Relaxed structures: Fd-3m ZnGa2O4(100) on Fd-3m Ge(100)

1 cell of ZnGa2O4(100) on 2 of Ge(100), with [01-1] along [001]; the film is strained by −3.9% and −3.9% in the plane and +4.7% along its normal. The learned potential PET-MAD placed the film on the substrate, for up to three pairs of terminations. DFT then relaxed up to 6 Å on each side of the interface, with the rest of the substrate held and the rest of the film rigid, and the same atoms of each slab alone.

The strained slab of Fd-3m ZnGa2O4(100) alone (18 Ga, 36 O and 9 Zn atoms), relaxed in r2SCAN+rVV10:
63
Lattice="4.0008 4.0008 0 -4.0008 4.0008 0 0 0 33.6" pbc="T T F"
O -2.136 2.193 6.664
O -1.317 5.135 7.209
Ga 0.353 5.698 7.277
Zn -1.236 3.198 7.97
Ga 1.988 2.046 8.933
O 2.025 3.972 8.938
O 0.02 2.07 9.112
O -0.017 6.261 9.105
Ga -0.155 0.158 9.361
O -2.19 4.177 9.416
Zn 1.074 5.085 10.261
O 1.885 2.121 11.177
O -0.024 0.283 11.269
Ga -0.007 2.223 11.352
Ga -2.042 4.202 11.356
O -1.954 2.251 11.493
O -0.088 4.138 11.493
Zn 2.923 3.146 12.445
O -0.086 2.257 13.375
O -1.97 4.132 13.375
Ga -2.029 2.195 13.523
Ga -0.029 4.195 13.523
O 1.914 4.259 13.672
O 0.031 6.132 13.671
Zn 0.971 1.194 14.612
O -2.092 2.136 15.552
O 0.034 4.253 15.554
Ga 1.973 4.195 15.702
Ga -0.028 6.195 15.7
O -0.091 0.135 15.849
O 2.034 2.253 15.848
Zn -1.031 3.195 16.79
O 2.031 4.132 17.731
O -0.086 6.258 17.731
Ga -0.029 0.194 17.879
Ga 1.972 2.195 17.879
O 0.031 2.131 18.027
O -2.087 4.259 18.028
Zn 0.971 5.195 18.968
O 0.035 0.253 19.91
O 1.909 2.136 19.908
Ga -0.028 2.194 20.056
Ga -2.028 4.195 20.058
O -1.967 2.253 20.204
O -0.091 4.136 20.205
Zn 2.914 3.25 21.132
O -0.089 2.25 22.083
O -1.967 4.115 22.105
Ga -2.013 2.171 22.219
Ga -0.012 4.185 22.24
O 0.038 6.16 22.295
O 1.896 4.284 22.402
Zn 0.876 1.13 23.33
O -0.018 4.342 24.237
Ga -0.115 6.311 24.184
O -2.169 2.183 24.401
O 2.009 2.204 24.53
O 3.792 4.126 24.584
Ga 1.891 4.252 24.722
Zn -1.336 3.569 25.46
Ga 1.713 2.096 26.475
O 1.423 3.816 26.526
O -1.942 4.481 26.954

The interface (18 Ga, 32 Ge, 4 H, 36 O and 9 Zn atoms), relaxed in r2SCAN+rVV10:
99
Lattice="4.0008 4.0008 0 -4.0008 4.0008 0 0 0 57.6" pbc="T T F"
H -1.188 2.007 6.958
H 1.194 2.016 6.953
H -1.188 6.008 6.958
H 1.194 6.016 6.953
Ge 0.005 2.009 7.897
Ge 0.005 6.01 7.897
Ge 0.003 0.008 9.275
Ge 0.003 4.009 9.275
Ge -1.997 4.005 10.684
Ge 2.004 4.005 10.684
Ge -2 2.005 12.105
Ge 2.001 2.005 12.105
Ge 0 2 13.521
Ge 0 6.001 13.521
Ge 0 0 14.936
Ge 0 4.001 14.936
Ge -2 4.001 16.35
Ge 2 4.001 16.35
Ge -2 2 17.765
Ge 2 2 17.765
Ge 0 2 19.179
Ge 0 6.001 19.179
Ge 0 0 20.594
Ge 0 4.001 20.594
Ge -2 4.001 22.008
Ge 2 4.001 22.008
Ge -2 2 23.423
Ge 2 2 23.423
Ge 0.002 5.984 24.806
Ge 0 2.016 24.879
Ge -0.028 7.949 26.233
Ge 0.067 4.059 26.301
Ge -2.021 4.101 27.587
Ge 2.065 3.946 27.808
Ge 1.32 1.949 29.106
Ge -1.642 2.165 29.07
Ga -0.794 5.13 30.441
O 0.978 5.692 30.351
O -0.954 3.264 30.535
Zn -2.086 2.454 31.85
O -1.082 5.546 32.548
O 1.097 3.385 32.755
Ga 0.985 1.539 32.903
O -0.949 1.388 33.009
Ga 2.931 3.447 32.982
O -3.137 3.596 32.992
Zn -0.02 4.488 33.86
O 0.93 1.42 34.897
O 3.058 3.538 34.933
Ga -1.017 1.492 35.042
Ga -3.006 3.49 35.049
O -1.071 3.435 35.16
O 1.041 5.548 35.158
Zn 1.974 2.479 36.141
O -1.072 1.552 37.055
O -2.955 3.428 37.056
Ga -1.014 3.49 37.203
Ga 0.987 5.491 37.203
O 0.929 3.554 37.353
O -0.955 5.428 37.352
Zn -0.014 0.489 38.292
O -0.951 3.549 39.235
O 0.924 5.432 39.233
Ga 0.987 3.49 39.383
Ga -1.014 5.49 39.381
O 1.049 1.549 39.529
O 2.925 3.432 39.53
Zn -2.016 2.49 40.471
O 1.046 3.428 41.412
O -1.072 5.553 41.411
Ga 0.987 1.49 41.559
Ga 2.987 3.49 41.559
O -0.955 1.427 41.708
O -3.072 3.554 41.709
Zn -0.014 4.49 42.648
O 0.924 1.432 43.589
O 3.05 3.549 43.591
Ga -1.014 1.489 43.737
Ga -3.014 3.49 43.739
O -1.076 3.432 43.886
O 1.049 5.549 43.885
Zn 1.938 2.538 44.815
O -1.071 1.546 45.769
O -2.958 3.412 45.772
Ga -1.005 3.501 45.905
Ga 1.014 5.468 45.906
O -0.922 5.485 45.992
O 0.918 3.577 46.086
Zn -0.126 0.382 47.001
O -1.029 3.647 47.847
Ga -1.048 5.61 47.906
O 1.055 1.474 48.154
O 0.861 5.436 48.164
O 2.768 3.432 48.326
Ga 0.842 3.47 48.325
Zn -2.013 2.7 49.288
Ga 0.507 1.115 49.986
O -0.071 2.778 50.054
O -2.991 3.61 50.61

The strained slab of Fd-3m ZnGa2O4(100) alone (18 Ga, 36 O and 9 Zn atoms), relaxed in r2SCAN+rVV10:
63
Lattice="4.0008 4.0008 0 -4.0008 4.0008 0 0 0 33.6" pbc="T T F"
O -1.017 3.587 6.677
O 0.04 6.77 7.221
Ga -0.522 5.099 7.29
Zn -2.025 2.688 7.982
O 1.202 3.429 8.95
Ga 3.128 3.466 8.945
O -0.897 1.433 9.124
O -1.087 5.471 9.118
Ga 1.016 1.608 9.372
O -3.004 3.644 9.428
Zn 0.089 4.38 10.273
O 3.053 3.569 11.189
O 0.89 1.478 11.281
Ga -1.049 1.461 11.363
Ga -3.029 3.495 11.367
O -1.078 3.408 11.505
O 1.036 5.542 11.505
Zn 2.028 2.531 12.456
O -1.079 1.544 13.386
O -2.963 3.419 13.387
Ga -1.022 3.482 13.535
Ga 0.979 5.483 13.535
O 0.921 3.546 13.684
O -0.962 5.419 13.683
Zn -0.022 0.481 14.624
O -0.958 3.541 15.566
O 0.916 5.424 15.564
Ga 0.98 3.482 15.714
Ga -1.021 5.482 15.712
O 1.041 1.54 15.86
O 2.917 3.423 15.861
Zn -2.023 2.482 16.802
O 1.038 3.419 17.743
O -1.079 5.545 17.742
Ga 0.979 1.482 17.891
Ga 2.979 3.482 17.891
O -0.962 1.418 18.039
O -3.079 3.546 18.04
Zn -0.022 4.481 18.98
O 0.916 1.423 19.92
O 3.042 3.541 19.922
Ga -1.021 1.481 20.068
Ga -3.021 3.482 20.07
O -1.084 3.423 20.217
O 1.041 5.541 20.216
Zn 1.93 2.53 21.146
O -1.079 1.538 22.1
O -2.965 3.404 22.104
Ga -1.013 3.493 22.236
Ga 1.007 5.46 22.237
O -0.93 5.477 22.324
O 0.911 3.568 22.417
Zn -0.134 0.374 23.332
O -1.036 3.638 24.178
Ga -1.055 5.602 24.237
O 1.047 1.466 24.485
O 0.854 5.428 24.496
O 2.76 3.423 24.657
Ga 0.834 3.461 24.657
Zn -2.021 2.691 25.62
Ga 0.499 1.107 26.318
O -0.078 2.77 26.385
O -2.999 3.602 26.941
